Relaxed crystal structures

UMn4B4 (Immm), relaxed in r2SCAN:
{"group": "Immm", "cell": {"a": 2.94, "b": 21.092, "c": 2.951}, "sites": [["U", "2a", 0, 0, 0], ["Mn", "4g", 0, 0.3949, 0], ["Mn", "4h", 0, 0.2115, 0.5], ["B", "4g", 0, 0.135, 0], ["B", "4h", 0, 0.3161, 0.5]]}
